Relaxed structures from a DFT study of a regular Ga-O bond near the interface of amorphous HfO2 on amorphous InGaZnO4

They can include metastable forms and reference structures, such as a clean host or a free molecule. Learned potentials proposed many of the starting structures, and made any amorphous part.

A reaction's end (Ga20H2Hf40In20O160Zn20), relaxed in HSE06:
262
Lattice="11 0 0 0 11 0 0 0 26.3517" pbc="T T T"
O 7.739 1.015 0.085
Ga 0.941 4.929 0.123
O 6.019 8.521 0.107
In 1.667 9.237 0.207
H 2.075 1.655 0.414
O 4.407 5.758 0.413
O 4.486 0.241 0.492
O 3.428 8.296 0.612
In 9.367 2.212 0.828
O 10.275 5.748 0.921
Zn 5.108 2.042 1.006
O 0.153 8.03 1.103
H 0.581 3.121 1.491
O 7.656 9.801 1.49
Zn 6.958 7.63 1.64
O 1.79 5.477 1.733
O 7.148 5.502 1.687
In 4.763 9.647 1.777
O 0.81 10.316 1.835
In 9.721 9.654 1.873
Zn 7.261 0.619 2.07
In 1.979 1.043 2.069
In 3.619 6.661 2.147
O 6.632 2.495 2.278
Ga 8.937 5.583 2.279
O 3.72 2.262 2.411
O 0.887 2.875 2.377
Ga 0.601 6.787 2.419
O 8.749 7.527 2.365
O 9.238 0.921 2.622
O 9.221 3.745 2.694
Zn 2.809 3.891 2.848
Zn 6.055 4.253 2.781
O 5.313 7.842 2.765
O 3.218 10.439 2.986
O 1.952 7.829 3.082
O 4.435 4.997 3.415
O 5.863 10.917 3.361
Ga 1.59 9.602 3.607
O 10.442 6.033 3.664
Zn 4.258 0.977 3.817
Zn 8.06 2.543 3.806
In 0.01 4.009 3.94
O 10.307 9.369 3.924
O 1.2 0.605 4.142
O 7.655 6.042 4.542
In 9.095 7.681 4.534
In 10.168 0.458 4.602
O 1.944 4.244 4.575
In 5.767 7.23 4.718
Ga 6.817 10.43 4.838
O 3.675 6.922 4.966
O 7.25 8.7 4.977
O 6.723 3.3 5.058
O 8.148 0.719 5.23
O 10.206 2.674 5.256
O 3.688 1.732 5.489
In 3.616 4.921 5.537
O 1.98 9.414 5.476
Ga 7.231 4.853 5.88
In 1.974 0.618 6.129
Zn 5.38 2.22 6.125
Ga 2.988 8.056 6.184
O 5.944 0.124 6.32
O 5.616 5.664 6.29
O 9.889 7.536 6.48
O 10.912 10.782 6.511
O 4.734 8.518 6.756
Zn 0.363 8.818 6.773
Ga 10.61 3.065 7.007
Ga 7.711 1.005 7.088
O 0.041 4.79 7.446
O 8.3 4.915 7.394
O 1.809 7.445 7.433
Ga 4.856 10.189 7.484
O 0.969 1.932 7.646
O 3.29 4.539 7.56
Ga 9.725 6.118 7.594
O 6.449 2.262 7.732
Zn 5.532 6.995 7.73
O 3.103 10.717 7.719
O 9.159 2.187 7.801
Zn 1.728 5.618 8.094
O 8.414 10.614 8.072
In 10.353 0.392 8.451
O 7.165 7.308 8.698
O 0.564 9.55 8.844
In 7.77 3.486 8.938
O 5.723 10.441 9.054
Zn 2.015 2.265 9.189
Ga 4.182 4.555 9.256
O 4.492 6.456 9.265
O 10.21 6.679 9.341
In 7.527 9.218 9.273
Ga 2.343 10.002 9.272
Zn 5.484 1.416 9.476
O 3.915 2.706 9.563
O 6.085 4.503 10.004
O 3.608 8.916 10.02
O 2.387 5.402 10.12
Ga 10.868 8.335 10.066
O 2.137 0.474 10.299
O 7.158 1.984 10.307
O 10.071 0.916 10.41
In 6.305 6.617 10.55
Ga 3.136 7.146 10.546
O 8.976 3.977 10.626
O 9.246 9.032 10.598
Ga 9.594 5.701 10.797
O 1.336 2.764 10.967
O 1.363 7.906 11.066
O 6.455 8.791 11.088
Ga 4.888 9.857 11.107
O 5.014 0.683 11.318
In 8.309 0.7 11.387
Zn 0.627 0.617 11.567
In 3.364 1.859 11.589
Ga 1.685 4.421 11.644
O 8.145 6.451 11.62
Zn 6.78 3.385 11.712
O 10.974 5.217 11.908
O 4.527 6.74 11.877
O 3.461 3.924 12.179
In 9.856 3.257 12.484
In 8.562 8.461 12.538
O 0.264 9.954 12.569
O 4.214 9.424 12.785
O 7.926 2.188 12.911
Ga 4.449 5.232 12.893
Ga 1.027 8.328 12.953
O 8.067 10.52 13.017
O 10.752 1.569 13.197
O 6.174 4.546 13.162
O 2.612 1.027 13.326
O 1.988 6.702 13.438
O 10.363 7.491 13.351
Zn 5.511 8.277 13.488
O 1.124 3.921 13.602
Zn 7.737 5.821 13.743
O 7.216 7.657 13.842
O 9.364 4.624 14
Zn 10.258 10.729 13.959
Hf 0.205 5.742 14.131
Zn 3.246 10.33 14.139
Hf 1.403 2.126 14.472
Hf 7.409 0.978 14.634
O 4.244 5.518 14.721
O 1.827 8.857 14.734
O 5.643 2.26 15.071
Hf 2.976 7.146 15.252
O 4.703 8.211 15.316
Hf 5.656 4.238 15.405
O 8.949 10.893 15.395
O 0.645 0.318 15.521
O 8.418 2.362 15.739
O 7.326 5.208 15.706
O 6.075 10.826 15.711
O 2.855 2.617 15.845
O 1.632 5.682 15.813
O 0.072 2.784 15.944
O 10.19 6.02 15.918
O 3.327 10.738 16.045
Hf 9.185 4.272 16.2
Hf 4.509 1.255 16.516
Hf 9.983 1.152 16.587
Hf 1.31 9.739 16.708
Hf 5.848 9.024 16.764
O 7.535 8.065 16.938
O 2.407 7.859 17.127
O 10.81 8.262 17.14
O 5.369 4.241 17.334
Hf 0.603 6.412 17.442
Hf 1.759 3.344 17.486
O 10.887 4.345 17.643
O 10.476 10.603 17.831
O 5.108 7.379 17.884
O 5.828 1.428 18.029
O 8.32 4.604 17.975
Hf 6.755 6.09 18.151
Hf 9.054 8.749 18.155
O 9.344 1.979 18.326
O 3.456 2.257 18.253
O 2.261 10.263 18.339
O 2.115 5.137 18.539
O 5.117 9.881 18.512
O 7.979 10.402 18.592
O 1.017 2.003 18.691
Hf 3.548 8.483 18.987
Hf 5.21 3.164 19.139
O 8.135 7.159 19.195
Hf 9.844 3.783 19.304
O 10.601 6.116 19.316
Hf 9.683 0.422 19.661
Hf 2.538 0.824 19.688
O 5.848 5.252 19.688
O 1.662 7.755 19.667
Hf 6.323 0.217 19.756
O 9.993 8.916 19.991
O 6.833 2.417 20.144
O 4.539 1.23 20.354
Hf 1.423 5.774 20.367
O 0.533 0.148 20.586
O 8.641 4.739 20.571
O 4.264 7.55 20.618
O 2.994 9.88 20.595
O 0.421 4.072 20.731
O 9.676 2.224 20.799
O 4.185 3.771 20.781
Hf 9.296 6.648 20.893
O 8.137 0.159 20.951
Hf 0.819 9.113 21.034
O 2.253 1.989 21.393
O 6.04 9.873 21.424
Hf 4.717 5.662 21.569
Hf 7.555 3.421 21.716
O 0.191 6.995 21.76
Hf 0.373 2.31 21.898
O 7.971 7.787 21.854
O 2.584 5.903 21.976
Hf 4.247 9.154 22.191
Hf 4.113 2.263 22.311
O 6.577 5.108 22.265
Hf 7.998 9.748 22.401
O 2.101 8.64 22.591
O 10.124 9.577 22.577
O 4.057 0.172 22.771
O 6.15 2.315 22.856
O 9.074 5.632 22.902
O 5.195 7.286 22.997
O 4.197 4.236 23.183
O 8.627 2.897 23.34
O 0.461 0.938 23.395
Hf 1.536 6.948 23.447
Hf 7.275 6.665 23.496
O 0.327 3.442 23.594
O 8.499 0.034 24.047
O 7.321 8.672 24.112
O 3.213 2.027 24.301
O 4.079 9.148 24.347
Hf 9.654 4.385 24.384
Hf 10.558 10.429 24.383
Hf 7.189 1.943 24.62
O 6.026 0.242 24.727
O 3.01 6.381 24.655
Hf 3.93 0.118 24.789
O 0.51 8.426 24.788
O 5.929 5.822 24.876
O 0.245 5.869 24.881
Hf 1.173 2.052 25.068
Hf 4.082 4.391 25.131
O 8.492 6.252 25.233
O 1.875 10.803 25.223
Hf 4.645 7.425 25.288
O 5.59 3.072 25.728
O 8.283 3.513 25.718
Hf 7.369 9.99 25.72
O 2.273 3.87 25.775
O 10.582 0.934 25.873
Hf 10.068 7.316 25.87
O 9.371 9.288 25.92
O 10.87 3.399 26.208
Zn 6.921 4.85 26.247
